Mg2Bi2S4IBr (Cm)

Mg2Bi2S4IBr was derived from MgBiS2Br (C2/m; itself a constructed crystal) by replacing 50% of the Br by I in an ordered pattern.

The geometry is from r2SCAN (our DFT code, 500 eV cutoff) under symmetry constraints. Values from the hybrid HSE06 (our DFT code) and PBEsol (our DFT code) follow a separate relaxation.

Computing times, on virtual CPUs of a shared AMD EPYC server
Method | k-points | One run
r2SCAN (our DFT code) | 7×7×3 | 2 min on 1 CPU
PBEsol (our DFT code) | 7×7×3 | 78 s on 1 CPU
r2SCAN+D3(BJ)-ATM (our DFT code) | 7×7×3 | 64 s on 1 CPU
MS-B86bl (VASP) | 7×7×3 | not given
r2SCANh (our DFT code) | 4×4×2 | 1.8 min on 2 CPUs
HSE06 (our DFT code) | 4×4×2 | 72 s on 2 CPUs
One run is the wall time to compute the 10-atom cell from scratch, at fixed geometry with those k-points, plus any analysis of its bands, orbitals and charges, which differs between methods. Semilocal runs correct the energies, forces and stresses of r2SCANh (our DFT code) and HSE06 (our DFT code) for a coarse k-mesh, and a single run's time leaves them out.

Spin-orbit coupling is left out of the properties listed below, though the crystal holds Bi and I. The formation energy's elemental references include the Br2 molecule, the I2 molecule and the S8 molecule. The HSE06 k-mesh is coarse, which can put its gap about 0.05 eV off.

Property | r2SCAN | HSE06 | PBEsol
Band gap (eV) | 2.44 | 2.86 | 2.08
Formation energy (eV/atom) | −1.065 | −0.963 | −0.956
Volume per atom (Å³) | 25.08 | 25.01 | 24.07
Mean static permittivity | 22.9 | n/a | 24.6
Bulk modulus (GPa) | n/a | 35 | 43

In r2SCAN the gap is indirect; the valence edge is mainly I p and S p; the conduction edge is mainly Bi p.

At 0 K, r2SCAN finds no imaginary vibration at the zone centre.

The crystal is monoclinic (Cm). Its primitive cell in JSON:
{"lattice_angstrom": [[6.4904, -1.9896, -0.039], [6.4904, 1.9896, -0.039], [-0.3619, 0.0, 9.7148]], "species": ["Mg", "Mg", "S", "S", "S", "S", "I", "Br", "Bi", "Bi"], "fractional": [[0.0013, 0.0013, 0.9994], [0.0072, 0.0072, 0.497], [0.073, 0.073, 0.7567], [0.93, 0.93, 0.2414], [0.3629, 0.3629, 0.9482], [0.6373, 0.6373, 0.0552], [0.3571, 0.3571, 0.5654], [0.6282, 0.6282, 0.4317], [0.2939, 0.2939, 0.1937], [0.7091, 0.7091, 0.8115]]}